Relaxed structures from a DFT study of O at the Σ9 (114)[1-10] symmetric tilt grain boundary in bcc Mo

They can include metastable forms and reference structures, such as a clean host or a free molecule. Learned potentials proposed many of the starting structures, and made any amorphous part.

A periodic cell (Mo144O), relaxed in r2SCAN with the first 20 atoms held:
145
Lattice="8.9117 0 0 0 9.4523 0 0 0 27.2938" pbc="T T T"
Mo 1.114 3.699 0.082
Mo 5.57 3.699 0.082
Mo 3.342 8.425 0.082
Mo 7.798 8.425 0.082
Mo 1.114 1.07 0.304
Mo 5.57 1.07 0.304
Mo 3.342 5.796 0.304
Mo 7.798 5.796 0.304
Mo 3.342 3.192 1.466
Mo 7.798 3.192 1.466
Mo 1.114 7.918 1.466
Mo 5.57 7.918 1.466
Mo 3.342 0.528 25.355
Mo 7.798 0.528 25.355
Mo 1.114 5.255 25.355
Mo 5.57 5.255 25.355
Mo 3.342 3.078 26.033
Mo 7.798 3.078 26.033
Mo 1.114 7.804 26.033
Mo 5.57 7.804 26.033
Mo 3.342 0.623 2.085
Mo 7.798 0.624 2.084
Mo 1.114 5.349 2.087
Mo 5.57 5.35 2.086
Mo 1.115 2.656 2.856
Mo 5.57 2.658 2.857
Mo 3.343 7.384 2.858
Mo 7.799 7.384 2.859
Mo 1.115 0.057 3.554
Mo 5.571 0.058 3.555
Mo 3.342 4.782 3.554
Mo 7.799 4.783 3.552
Mo 3.342 2.125 4.345
Mo 7.798 2.125 4.345
Mo 1.114 6.851 4.344
Mo 5.57 6.852 4.344
Mo 1.115 4.249 5.044
Mo 5.571 4.248 5.045
Mo 3.342 8.975 5.042
Mo 7.797 8.976 5.041
Mo 1.114 1.616 5.807
Mo 5.57 1.617 5.806
Mo 3.342 6.343 5.808
Mo 7.799 6.343 5.807
Mo 3.343 3.725 6.521
Mo 7.797 3.726 6.52
Mo 1.115 8.452 6.52
Mo 5.569 8.452 6.52
Mo 3.344 1.081 7.314
Mo 7.795 1.081 7.313
Mo 1.114 5.803 7.31
Mo 5.568 5.808 7.309
Mo 1.114 3.194 8.017
Mo 5.568 3.193 8.02
Mo 3.339 7.92 8.012
Mo 7.796 7.92 8.008
Mo 1.115 0.569 8.767
Mo 5.569 0.569 8.77
Mo 3.34 5.292 8.774
Mo 7.794 5.289 8.766
Mo 3.336 2.684 9.494
Mo 7.803 2.684 9.486
Mo 1.113 7.398 9.485
Mo 5.57 7.41 9.482
Mo 3.331 0.026 10.281
Mo 7.806 0.028 10.282
Mo 1.117 4.745 10.284
Mo 5.561 4.738 10.257
Mo 1.117 2.155 10.995
Mo 5.57 2.154 10.988
Mo 3.344 6.876 10.98
Mo 7.786 6.861 10.958
Mo 1.103 8.919 11.644
Mo 3.333 4.186 11.719
Mo 7.805 4.175 11.69
Mo 5.581 8.918 11.693
Mo 3.33 1.641 12.386
Mo 7.809 1.653 12.377
Mo 1.107 6.34 12.378
Mo 5.568 6.323 12.355
Mo 1.118 0.978 13.747
Mo 5.588 1.057 13.743
Mo 7.742 5.689 13.721
Mo 3.351 5.767 13.726
O 0.728 8.287 13.744
Mo 7.571 8.322 13.759
Mo 3.794 8.378 13.772
Mo 1.116 3.666 13.932
Mo 5.547 3.69 13.942
Mo 3.331 1.565 15.125
Mo 7.805 1.583 15.131
Mo 1.103 6.275 15.096
Mo 5.568 6.274 15.126
Mo 3.333 4.117 15.739
Mo 7.803 4.111 15.771
Mo 1.104 8.864 15.84
Mo 5.583 8.866 15.796
Mo 1.116 2.078 16.515
Mo 5.568 2.079 16.525
Mo 3.344 6.814 16.503
Mo 7.788 6.797 16.523
Mo 1.116 4.68 17.199
Mo 5.562 4.67 17.225
Mo 3.333 9.401 17.219
Mo 7.806 9.403 17.218
Mo 3.336 2.607 18.008
Mo 7.804 2.608 18.014
Mo 1.114 7.321 18.006
Mo 5.571 7.329 18.017
Mo 1.115 0.488 18.733
Mo 5.571 0.487 18.729
Mo 3.341 5.209 18.705
Mo 7.797 5.207 18.713
Mo 1.115 3.107 19.478
Mo 5.569 3.108 19.474
Mo 3.34 7.832 19.473
Mo 7.798 7.831 19.477
Mo 3.345 0.994 20.183
Mo 7.796 0.993 20.184
Mo 1.115 5.719 20.186
Mo 5.568 5.723 20.186
Mo 3.343 3.639 20.978
Mo 7.798 3.64 20.979
Mo 1.115 8.362 20.98
Mo 5.57 8.362 20.983
Mo 1.114 1.526 21.69
Mo 5.569 1.525 21.691
Mo 3.342 6.248 21.684
Mo 7.799 6.248 21.685
Mo 1.114 4.148 22.436
Mo 5.57 4.147 22.436
Mo 3.342 8.873 22.438
Mo 7.797 8.873 22.439
Mo 3.342 2.024 23.152
Mo 7.799 2.025 23.153
Mo 1.114 6.751 23.154
Mo 5.569 6.751 23.153
Mo 3.342 4.683 23.942
Mo 7.8 4.683 23.943
Mo 1.115 9.408 23.943
Mo 5.571 9.41 23.942
Mo 1.115 2.556 24.657
Mo 5.571 2.559 24.656
Mo 3.343 7.284 24.65
Mo 7.799 7.284 24.651

A periodic cell (Mo144O), relaxed in r2SCAN with the first 20 atoms held:
145
Lattice="8.9117 0 0 0 9.4523 0 0 0 27.2938" pbc="T T T"
Mo 1.114 3.699 0.082
Mo 5.57 3.699 0.082
Mo 3.342 8.425 0.082
Mo 7.798 8.425 0.082
Mo 1.114 1.07 0.304
Mo 5.57 1.07 0.304
Mo 3.342 5.796 0.304
Mo 7.798 5.796 0.304
Mo 3.342 3.192 1.466
Mo 7.798 3.192 1.466
Mo 1.114 7.918 1.466
Mo 5.57 7.918 1.466
Mo 3.342 0.528 25.355
Mo 7.798 0.528 25.355
Mo 1.114 5.255 25.355
Mo 5.57 5.255 25.355
Mo 3.342 3.078 26.033
Mo 7.798 3.078 26.033
Mo 1.114 7.804 26.033
Mo 5.57 7.804 26.033
Mo 3.342 0.624 2.085
Mo 7.798 0.623 2.087
Mo 1.114 5.351 2.082
Mo 5.57 5.351 2.081
Mo 1.115 2.658 2.856
Mo 5.572 2.658 2.856
Mo 3.343 7.385 2.86
Mo 7.798 7.385 2.86
Mo 1.115 0.059 3.554
Mo 5.571 0.058 3.553
Mo 3.343 4.784 3.553
Mo 7.798 4.784 3.553
Mo 3.343 2.126 4.343
Mo 7.798 2.126 4.343
Mo 1.115 6.854 4.338
Mo 5.57 6.853 4.339
Mo 1.115 4.252 5.038
Mo 5.571 4.252 5.04
Mo 3.343 8.975 5.043
Mo 7.798 8.975 5.044
Mo 1.115 1.618 5.802
Mo 5.571 1.619 5.804
Mo 3.342 6.345 5.81
Mo 7.798 6.345 5.809
Mo 3.341 3.729 6.518
Mo 7.798 3.729 6.519
Mo 1.114 8.457 6.517
Mo 5.571 8.454 6.518
Mo 3.341 1.08 7.306
Mo 7.799 1.08 7.308
Mo 1.114 5.819 7.293
Mo 5.57 5.812 7.301
Mo 1.114 3.202 8.004
Mo 5.569 3.195 8.004
Mo 3.342 7.92 8.02
Mo 7.798 7.919 8.023
Mo 1.113 0.561 8.773
Mo 5.572 0.567 8.767
Mo 3.348 5.294 8.778
Mo 7.79 5.294 8.776
Mo 3.341 2.683 9.477
Mo 7.793 2.684 9.481
Mo 1.116 7.413 9.484
Mo 5.572 7.414 9.488
Mo 1.109 4.777 10.227
Mo 3.342 0.022 10.266
Mo 7.806 0.023 10.277
Mo 5.563 4.764 10.27
Mo 1.114 2.149 10.958
Mo 5.573 2.14 10.963
Mo 3.338 6.891 10.993
Mo 7.802 6.885 10.993
Mo 3.35 4.183 11.705
Mo 7.774 4.196 11.695
Mo 5.583 8.893 11.69
Mo 1.109 8.931 11.764
Mo 3.371 1.569 12.329
Mo 7.803 1.61 12.369
Mo 1.115 6.371 12.384
Mo 5.565 6.352 12.386
Mo 1.08 3.79 13.179
Mo 5.572 3.636 13.558
Mo 5.599 0.994 13.716
Mo 1.11 1.114 13.754
Mo 3.367 5.74 13.763
Mo 7.774 5.743 13.767
Mo 7.864 8.384 13.836
Mo 3.307 8.363 13.961
O 1.973 2.81 14.792
Mo 3.456 1.421 15.131
Mo 7.738 1.579 15.127
Mo 1.102 6.24 15.129
Mo 5.57 6.273 15.127
Mo 1.116 8.818 15.709
Mo 3.316 4.127 15.795
Mo 7.777 4.127 15.809
Mo 5.599 8.807 15.764
Mo 1.075 2.094 16.525
Mo 5.567 2.079 16.518
Mo 3.336 6.782 16.517
Mo 7.8 6.793 16.521
Mo 5.565 4.671 17.222
Mo 3.339 9.388 17.21
Mo 7.801 9.396 17.205
Mo 1.089 4.708 17.287
Mo 3.343 2.597 18.021
Mo 7.795 2.606 18.024
Mo 1.111 7.333 18.008
Mo 5.568 7.329 18.007
Mo 1.107 0.472 18.714
Mo 5.572 0.474 18.714
Mo 3.342 5.206 18.731
Mo 7.791 5.211 18.744
Mo 1.11 3.095 19.478
Mo 5.565 3.103 19.481
Mo 3.342 7.825 19.481
Mo 7.797 7.831 19.477
Mo 3.339 0.989 20.185
Mo 7.796 0.991 20.185
Mo 1.113 5.722 20.199
Mo 5.569 5.717 20.187
Mo 3.342 3.634 20.985
Mo 7.795 3.634 20.988
Mo 1.116 8.362 20.979
Mo 5.569 8.362 20.977
Mo 1.115 1.52 21.687
Mo 5.57 1.519 21.686
Mo 3.342 6.251 21.689
Mo 7.795 6.253 21.694
Mo 1.114 4.145 22.439
Mo 5.567 4.146 22.44
Mo 3.341 8.872 22.438
Mo 7.8 8.872 22.436
Mo 3.341 2.022 23.153
Mo 7.797 2.023 23.154
Mo 1.115 6.751 23.157
Mo 5.57 6.75 23.155
Mo 3.343 4.682 23.945
Mo 7.799 4.684 23.947
Mo 1.114 9.409 23.941
Mo 5.57 9.409 23.942
Mo 1.115 2.556 24.654
Mo 5.571 2.557 24.653
Mo 3.342 7.284 24.653
Mo 7.798 7.285 24.656

A slab (Mo144O), relaxed in r2SCAN with the first 20 atoms held:
145
Lattice="8.9117 0 0 0 9.4523 0 0 0 38.85" pbc="T T F"
Mo 3.34 0.533 18.124
Mo 7.796 0.533 18.124
Mo 1.112 5.259 18.124
Mo 5.568 5.259 18.124
Mo 3.34 3.082 18.81
Mo 7.796 3.082 18.81
Mo 1.112 7.808 18.81
Mo 5.568 7.808 18.81
Mo 1.112 3.729 20.151
Mo 5.568 3.729 20.151
Mo 3.34 8.455 20.151
Mo 7.796 8.455 20.151
Mo 1.112 1.107 20.379
Mo 5.568 1.107 20.379
Mo 3.34 5.833 20.379
Mo 7.796 5.833 20.379
Mo 3.34 3.213 21.536
Mo 7.796 3.213 21.536
Mo 1.112 7.939 21.536
Mo 5.568 7.939 21.536
O 1.109 2.668 5.339
Mo 1.11 1.097 6.426
Mo 5.567 1.047 6.507
Mo 3.353 5.78 6.492
Mo 7.782 5.779 6.491
Mo 1.109 3.642 7.023
Mo 5.566 3.483 7.148
Mo 3.301 8.242 7.141
Mo 7.831 8.243 7.14
Mo 3.324 1.484 7.775
Mo 7.807 1.484 7.775
Mo 1.11 6.225 7.767
Mo 5.566 6.218 7.758
Mo 3.332 4.146 8.451
Mo 7.802 4.146 8.451
Mo 1.11 8.82 8.487
Mo 5.567 8.866 8.454
Mo 1.111 2.067 9.271
Mo 5.567 2.081 9.289
Mo 3.347 6.802 9.281
Mo 7.786 6.801 9.28
Mo 1.11 4.689 9.993
Mo 5.566 4.686 10.018
Mo 3.339 9.421 9.996
Mo 7.793 9.421 9.997
Mo 3.332 2.578 10.743
Mo 7.802 2.578 10.743
Mo 1.111 7.316 10.744
Mo 5.567 7.303 10.75
Mo 1.111 0.466 11.479
Mo 5.567 0.462 11.471
Mo 3.339 5.187 11.473
Mo 7.795 5.187 11.473
Mo 1.111 3.093 12.248
Mo 5.567 3.093 12.245
Mo 3.338 7.818 12.248
Mo 7.796 7.819 12.248
Mo 3.34 0.994 12.957
Mo 7.794 0.994 12.958
Mo 1.111 5.713 12.964
Mo 5.567 5.721 12.962
Mo 3.341 3.63 13.724
Mo 7.793 3.63 13.723
Mo 1.111 8.358 13.722
Mo 5.567 8.358 13.725
Mo 1.111 1.523 14.447
Mo 5.567 1.519 14.448
Mo 3.339 6.247 14.447
Mo 7.796 6.247 14.447
Mo 1.112 4.146 15.203
Mo 5.568 4.144 15.203
Mo 3.34 8.87 15.205
Mo 7.796 8.869 15.205
Mo 3.34 2.022 15.924
Mo 7.797 2.022 15.924
Mo 1.112 6.748 15.928
Mo 5.568 6.747 15.927
Mo 3.341 4.677 16.703
Mo 7.797 4.677 16.703
Mo 1.113 9.404 16.703
Mo 5.569 9.404 16.704
Mo 1.113 2.557 17.427
Mo 5.569 2.556 17.425
Mo 3.341 7.283 17.424
Mo 7.797 7.283 17.424
Mo 3.34 0.647 22.167
Mo 7.796 0.647 22.167
Mo 1.112 5.373 22.167
Mo 5.568 5.373 22.167
Mo 1.113 2.684 22.932
Mo 5.569 2.684 22.932
Mo 3.341 7.41 22.932
Mo 7.797 7.41 22.932
Mo 1.113 0.084 23.63
Mo 5.568 0.084 23.63
Mo 3.34 4.81 23.63
Mo 7.796 4.81 23.63
Mo 3.339 2.155 24.423
Mo 7.795 2.155 24.424
Mo 1.111 6.881 24.424
Mo 5.567 6.881 24.424
Mo 1.111 4.278 25.135
Mo 5.567 4.278 25.135
Mo 3.339 9.004 25.135
Mo 7.795 9.004 25.135
Mo 1.111 1.647 25.885
Mo 5.567 1.646 25.885
Mo 3.339 6.373 25.885
Mo 7.795 6.373 25.885
Mo 3.339 3.756 26.597
Mo 7.795 3.756 26.597
Mo 1.111 8.482 26.596
Mo 5.567 8.482 26.597
Mo 3.339 1.114 27.388
Mo 7.794 1.114 27.388
Mo 1.111 5.84 27.388
Mo 5.566 5.84 27.388
Mo 1.11 3.23 28.105
Mo 5.566 3.23 28.105
Mo 3.338 7.956 28.105
Mo 7.794 7.956 28.105
Mo 1.109 0.617 28.848
Mo 5.565 0.617 28.848
Mo 3.337 5.343 28.848
Mo 7.793 5.343 28.848
Mo 3.338 2.736 29.562
Mo 7.794 2.736 29.562
Mo 1.111 7.462 29.562
Mo 5.566 7.462 29.562
Mo 3.338 0.07 30.402
Mo 7.794 0.07 30.402
Mo 1.11 4.796 30.402
Mo 5.566 4.796 30.402
Mo 1.11 2.155 31.094
Mo 5.566 2.155 31.094
Mo 3.338 6.881 31.094
Mo 7.794 6.881 31.094
Mo 3.337 4.173 31.713
Mo 7.793 4.173 31.713
Mo 1.109 8.899 31.713
Mo 5.565 8.899 31.713
Mo 3.338 1.714 32.356
Mo 7.794 1.714 32.356
Mo 1.11 6.44 32.356
Mo 5.566 6.44 32.356

A slab (Mo144O), relaxed in r2SCAN with the first 20 atoms held:
145
Lattice="8.9117 0 0 0 9.4523 0 0 0 38.85" pbc="T T F"
Mo 3.34 0.533 18.124
Mo 7.796 0.533 18.124
Mo 1.112 5.259 18.124
Mo 5.568 5.259 18.124
Mo 3.34 3.082 18.81
Mo 7.796 3.082 18.81
Mo 1.112 7.808 18.81
Mo 5.568 7.808 18.81
Mo 1.112 3.729 20.151
Mo 5.568 3.729 20.151
Mo 3.34 8.455 20.151
Mo 7.796 8.455 20.151
Mo 1.112 1.107 20.379
Mo 5.568 1.107 20.379
Mo 3.34 5.833 20.379
Mo 7.796 5.833 20.379
Mo 3.34 3.213 21.536
Mo 7.796 3.213 21.536
Mo 1.112 7.939 21.536
Mo 5.568 7.939 21.536
O 3.331 0.518 5.928
Mo 1.239 1.031 6.48
Mo 5.427 1.032 6.481
Mo 3.335 5.819 6.484
Mo 7.79 5.835 6.5
Mo 3.334 8.226 7.036
Mo 1.085 3.504 7.136
Mo 5.58 3.504 7.137
Mo 7.789 8.307 7.122
Mo 7.788 1.506 7.723
Mo 3.332 1.55 7.822
Mo 1.108 6.249 7.758
Mo 5.558 6.248 7.757
Mo 7.79 4.154 8.444
Mo 3.334 4.168 8.465
Mo 1.107 8.874 8.462
Mo 5.559 8.874 8.462
Mo 1.087 2.086 9.275
Mo 5.582 2.086 9.275
Mo 3.334 6.797 9.303
Mo 7.79 6.823 9.283
Mo 1.098 4.697 10
Mo 5.569 4.697 10
Mo 3.333 9.411 9.989
Mo 7.79 9.429 10.004
Mo 3.334 2.588 10.747
Mo 1.106 7.305 10.749
Mo 5.562 7.305 10.75
Mo 7.791 2.583 10.751
Mo 1.106 0.467 11.474
Mo 5.564 0.467 11.474
Mo 3.335 5.195 11.475
Mo 7.791 5.193 11.467
Mo 1.107 3.099 12.244
Mo 5.564 3.099 12.244
Mo 7.791 7.825 12.245
Mo 3.335 7.822 12.258
Mo 3.336 0.996 12.956
Mo 7.792 1 12.961
Mo 1.108 5.726 12.96
Mo 5.563 5.726 12.961
Mo 3.337 3.636 13.727
Mo 7.792 3.634 13.725
Mo 1.108 8.362 13.722
Mo 5.565 8.362 13.723
Mo 1.11 1.524 14.449
Mo 5.564 1.523 14.448
Mo 7.793 6.249 14.447
Mo 3.337 6.25 14.446
Mo 1.11 4.146 15.204
Mo 5.567 4.145 15.203
Mo 3.338 8.873 15.207
Mo 7.794 8.873 15.204
Mo 3.339 2.024 15.924
Mo 7.795 2.024 15.926
Mo 1.111 6.749 15.926
Mo 5.567 6.75 15.927
Mo 3.34 4.679 16.706
Mo 7.796 4.679 16.704
Mo 1.112 9.405 16.702
Mo 5.568 9.405 16.702
Mo 1.112 2.558 17.425
Mo 5.569 2.558 17.425
Mo 3.341 7.285 17.422
Mo 7.797 7.284 17.423
Mo 3.34 0.647 22.167
Mo 7.796 0.647 22.167
Mo 1.112 5.373 22.167
Mo 5.568 5.373 22.167
Mo 1.113 2.684 22.932
Mo 5.569 2.684 22.932
Mo 3.341 7.41 22.932
Mo 7.797 7.41 22.931
Mo 1.113 0.083 23.63
Mo 5.568 0.083 23.63
Mo 3.341 4.809 23.63
Mo 7.796 4.809 23.63
Mo 3.339 2.154 24.424
Mo 7.795 2.154 24.424
Mo 1.111 6.88 24.424
Mo 5.567 6.88 24.424
Mo 1.111 4.277 25.135
Mo 5.567 4.277 25.135
Mo 3.339 9.004 25.135
Mo 7.795 9.004 25.135
Mo 1.111 1.646 25.885
Mo 5.567 1.646 25.885
Mo 3.339 6.372 25.885
Mo 7.795 6.372 25.885
Mo 3.339 3.756 26.597
Mo 7.795 3.756 26.597
Mo 1.111 8.482 26.597
Mo 5.567 8.482 26.597
Mo 3.339 1.113 27.388
Mo 7.794 1.113 27.388
Mo 1.111 5.839 27.388
Mo 5.566 5.839 27.388
Mo 1.11 3.229 28.105
Mo 5.566 3.229 28.105
Mo 3.338 7.955 28.105
Mo 7.794 7.955 28.105
Mo 1.109 0.616 28.848
Mo 5.565 0.616 28.848
Mo 3.337 5.342 28.848
Mo 7.793 5.342 28.848
Mo 3.338 2.734 29.562
Mo 7.794 2.734 29.562
Mo 1.111 7.461 29.562
Mo 5.566 7.461 29.562
Mo 3.338 0.068 30.402
Mo 7.794 0.068 30.402
Mo 1.11 4.794 30.402
Mo 5.566 4.794 30.402
Mo 1.11 2.154 31.094
Mo 5.566 2.154 31.094
Mo 3.338 6.88 31.094
Mo 7.794 6.88 31.094
Mo 3.337 4.171 31.713
Mo 7.793 4.171 31.713
Mo 1.109 8.897 31.713
Mo 5.565 8.897 31.713
Mo 3.338 1.712 32.356
Mo 7.794 1.712 32.356
Mo 1.11 6.438 32.356
Mo 5.566 6.438 32.356

A slab (Mo144O), relaxed in r2SCAN with the first 20 atoms held:
145
Lattice="8.9117 0 0 0 9.4523 0 0 0 38.85" pbc="T T F"
Mo 3.34 0.533 18.124
Mo 7.796 0.533 18.124
Mo 1.112 5.259 18.124
Mo 5.568 5.259 18.124
Mo 3.34 3.082 18.81
Mo 7.796 3.082 18.81
Mo 1.112 7.808 18.81
Mo 5.568 7.808 18.81
Mo 1.112 3.729 20.151
Mo 5.568 3.729 20.151
Mo 3.34 8.455 20.151
Mo 7.796 8.455 20.151
Mo 1.112 1.107 20.379
Mo 5.568 1.107 20.379
Mo 3.34 5.833 20.379
Mo 7.796 5.833 20.379
Mo 3.34 3.213 21.536
Mo 7.796 3.213 21.536
Mo 1.112 7.939 21.536
Mo 5.568 7.939 21.536
Mo 1.112 1.049 6.496
Mo 5.567 1.049 6.496
Mo 3.34 5.775 6.496
Mo 7.795 5.775 6.496
Mo 1.11 3.508 7.136
Mo 5.566 3.508 7.136
Mo 3.338 8.234 7.136
Mo 7.794 8.234 7.136
Mo 3.338 1.495 7.759
Mo 7.794 1.495 7.759
Mo 1.11 6.221 7.759
Mo 5.566 6.221 7.759
Mo 3.339 4.136 8.453
Mo 7.795 4.136 8.453
Mo 1.111 8.862 8.453
Mo 5.567 8.862 8.453
Mo 1.111 2.075 9.286
Mo 5.567 2.075 9.286
Mo 3.339 6.801 9.286
Mo 7.795 6.801 9.286
Mo 1.11 4.682 10.005
Mo 5.566 4.682 10.005
Mo 3.338 9.408 10.005
Mo 7.794 9.408 10.005
Mo 3.339 2.569 10.749
Mo 7.795 2.569 10.749
Mo 1.111 7.295 10.749
Mo 5.567 7.295 10.749
Mo 1.111 0.455 11.473
Mo 5.567 0.454 11.473
Mo 3.339 5.181 11.473
Mo 7.795 5.181 11.473
Mo 1.111 3.088 12.248
Mo 5.567 3.088 12.247
Mo 3.339 7.814 12.248
Mo 7.795 7.814 12.248
Mo 3.339 0.99 12.961
Mo 7.795 0.99 12.961
Mo 1.111 5.716 12.961
Mo 5.567 5.716 12.961
Mo 3.339 3.627 13.724
Mo 7.795 3.627 13.724
Mo 1.111 8.354 13.723
Mo 5.567 8.353 13.724
Mo 1.112 1.516 14.448
Mo 5.567 1.516 14.447
Mo 3.34 6.242 14.447
Mo 7.795 6.242 14.447
Mo 1.112 4.14 15.204
Mo 5.568 4.14 15.204
Mo 3.34 8.866 15.204
Mo 7.796 8.866 15.204
Mo 3.341 2.019 15.926
Mo 7.796 2.019 15.926
Mo 1.113 6.745 15.926
Mo 5.569 6.745 15.926
Mo 3.341 4.675 16.703
Mo 7.797 4.676 16.703
Mo 1.113 9.402 16.703
Mo 5.569 9.402 16.703
Mo 1.113 2.556 17.425
Mo 5.569 2.555 17.424
Mo 3.341 7.282 17.424
Mo 7.797 7.282 17.424
Mo 3.34 0.648 22.167
Mo 7.796 0.649 22.167
Mo 1.113 5.375 22.162
Mo 5.569 5.374 22.165
Mo 1.112 2.687 22.936
Mo 5.57 2.685 22.932
Mo 3.341 7.411 22.93
Mo 7.798 7.412 22.931
Mo 1.113 0.087 23.627
Mo 5.568 0.085 23.628
Mo 3.341 4.811 23.629
Mo 7.796 4.812 23.629
Mo 3.34 2.157 24.423
Mo 7.796 2.156 24.425
Mo 1.111 6.884 24.426
Mo 5.568 6.883 24.422
Mo 1.113 4.278 25.128
Mo 5.569 4.28 25.134
Mo 3.34 9.009 25.133
Mo 7.795 9.008 25.135
Mo 1.11 1.647 25.895
Mo 5.567 1.652 25.886
Mo 3.34 6.377 25.884
Mo 7.798 6.377 25.883
Mo 3.336 3.758 26.601
Mo 7.796 3.761 26.595
Mo 1.111 8.488 26.587
Mo 5.569 8.487 26.598
Mo 3.342 1.113 27.388
Mo 7.794 1.115 27.395
Mo 1.11 5.846 27.389
Mo 5.57 5.841 27.388
Mo 1.114 3.233 28.106
Mo 5.564 3.231 28.11
Mo 3.341 7.951 28.089
Mo 7.797 7.959 28.111
Mo 5.57 0.625 28.837
Mo 7.789 5.348 28.847
Mo 1.102 0.598 28.875
Mo 3.346 5.354 28.851
Mo 1.115 7.451 29.535
Mo 3.347 2.74 29.586
Mo 7.784 2.742 29.551
Mo 5.571 7.473 29.559
Mo 3.333 0.067 30.363
Mo 7.811 0.066 30.437
Mo 1.113 4.819 30.385
Mo 5.56 4.814 30.406
Mo 1.075 2.223 31.038
Mo 5.617 2.168 31.107
Mo 3.327 6.881 31.073
Mo 7.82 6.915 31.097
Mo 3.339 4.143 31.708
Mo 7.776 4.214 31.71
Mo 5.557 8.91 31.703
Mo 1.194 8.906 31.926
Mo 5.561 6.471 32.346
Mo 3.197 1.558 32.393
Mo 7.786 1.778 32.358
Mo 1.119 6.43 32.353
O 1.963 0.419 33.392

A slab (Mo144O), relaxed in r2SCAN with the first 20 atoms held:
145
Lattice="8.9117 0 0 0 9.4523 0 0 0 38.85" pbc="T T F"
Mo 3.34 0.533 18.124
Mo 7.796 0.533 18.124
Mo 1.112 5.259 18.124
Mo 5.568 5.259 18.124
Mo 3.34 3.082 18.81
Mo 7.796 3.082 18.81
Mo 1.112 7.808 18.81
Mo 5.568 7.808 18.81
Mo 1.112 3.729 20.151
Mo 5.568 3.729 20.151
Mo 3.34 8.455 20.151
Mo 7.796 8.455 20.151
Mo 1.112 1.107 20.379
Mo 5.568 1.107 20.379
Mo 3.34 5.833 20.379
Mo 7.796 5.833 20.379
Mo 3.34 3.213 21.536
Mo 7.796 3.213 21.536
Mo 1.112 7.939 21.536
Mo 5.568 7.939 21.536
Mo 1.112 1.048 6.496
Mo 5.568 1.049 6.496
Mo 3.34 5.775 6.496
Mo 7.796 5.775 6.496
Mo 1.11 3.507 7.136
Mo 5.566 3.507 7.136
Mo 3.338 8.233 7.136
Mo 7.794 8.234 7.136
Mo 3.338 1.495 7.759
Mo 7.794 1.495 7.759
Mo 1.11 6.221 7.759
Mo 5.566 6.221 7.759
Mo 3.34 4.135 8.453
Mo 7.796 4.135 8.453
Mo 1.112 8.861 8.453
Mo 5.568 8.861 8.453
Mo 1.111 2.074 9.286
Mo 5.567 2.074 9.286
Mo 3.339 6.8 9.286
Mo 7.795 6.8 9.286
Mo 1.111 4.682 10.005
Mo 5.566 4.682 10.005
Mo 3.338 9.408 10.005
Mo 7.794 9.408 10.005
Mo 3.339 2.569 10.749
Mo 7.795 2.569 10.749
Mo 1.111 7.295 10.749
Mo 5.567 7.295 10.749
Mo 1.112 0.454 11.473
Mo 5.567 0.454 11.473
Mo 3.34 5.18 11.473
Mo 7.795 5.18 11.473
Mo 1.112 3.088 12.247
Mo 5.568 3.088 12.248
Mo 3.34 7.814 12.248
Mo 7.795 7.814 12.248
Mo 3.339 0.989 12.961
Mo 7.795 0.989 12.961
Mo 1.111 5.715 12.961
Mo 5.567 5.715 12.961
Mo 3.34 3.627 13.724
Mo 7.796 3.627 13.724
Mo 1.112 8.353 13.724
Mo 5.567 8.353 13.723
Mo 1.112 1.516 14.447
Mo 5.568 1.516 14.448
Mo 3.34 6.242 14.447
Mo 7.796 6.242 14.447
Mo 1.113 4.14 15.204
Mo 5.569 4.14 15.204
Mo 3.34 8.866 15.204
Mo 7.796 8.866 15.204
Mo 3.341 2.019 15.926
Mo 7.797 2.019 15.926
Mo 1.113 6.745 15.926
Mo 5.569 6.745 15.926
Mo 3.341 4.675 16.703
Mo 7.797 4.675 16.703
Mo 1.113 9.401 16.703
Mo 5.569 9.402 16.703
Mo 1.113 2.555 17.424
Mo 5.569 2.556 17.425
Mo 3.341 7.282 17.424
Mo 7.797 7.282 17.424
Mo 3.341 0.648 22.167
Mo 7.797 0.649 22.167
Mo 1.112 5.373 22.166
Mo 5.569 5.375 22.162
Mo 1.113 2.685 22.932
Mo 5.571 2.687 22.936
Mo 3.341 7.411 22.929
Mo 7.797 7.412 22.931
Mo 1.114 0.085 23.629
Mo 5.569 0.087 23.626
Mo 3.341 4.811 23.629
Mo 7.798 4.812 23.629
Mo 3.341 2.157 24.423
Mo 7.796 2.156 24.425
Mo 1.113 6.883 24.422
Mo 5.569 6.885 24.425
Mo 1.113 4.28 25.134
Mo 5.569 4.278 25.129
Mo 3.341 9.009 25.133
Mo 7.798 9.008 25.135
Mo 5.571 1.647 25.895
Mo 1.114 1.652 25.886
Mo 3.342 6.378 25.884
Mo 7.795 6.378 25.884
Mo 3.345 3.758 26.602
Mo 7.798 3.762 26.595
Mo 1.113 8.487 26.599
Mo 5.57 8.489 26.587
Mo 3.339 1.115 27.388
Mo 7.799 1.115 27.396
Mo 1.112 5.842 27.389
Mo 5.571 5.847 27.389
Mo 1.117 3.232 28.11
Mo 5.567 3.234 28.107
Mo 3.34 7.952 28.09
Mo 7.795 7.96 28.111
Mo 1.109 0.627 28.838
Mo 7.801 5.35 28.846
Mo 5.578 0.599 28.875
Mo 3.333 5.355 28.852
Mo 5.567 7.453 29.536
Mo 3.335 2.741 29.586
Mo 7.809 2.744 29.551
Mo 1.111 7.474 29.559
Mo 3.348 0.069 30.363
Mo 7.782 0.069 30.438
Mo 1.121 4.816 30.406
Mo 5.569 4.82 30.386
Mo 5.603 2.225 31.039
Mo 1.065 2.17 31.109
Mo 3.354 6.882 31.072
Mo 7.773 6.915 31.097
Mo 3.339 4.144 31.709
Mo 7.814 4.216 31.71
Mo 1.121 8.912 31.702
Mo 5.485 8.907 31.928
Mo 1.122 6.472 32.346
Mo 3.485 1.56 32.394
Mo 7.809 1.78 32.358
Mo 5.564 6.429 32.353
O 4.719 0.419 33.393
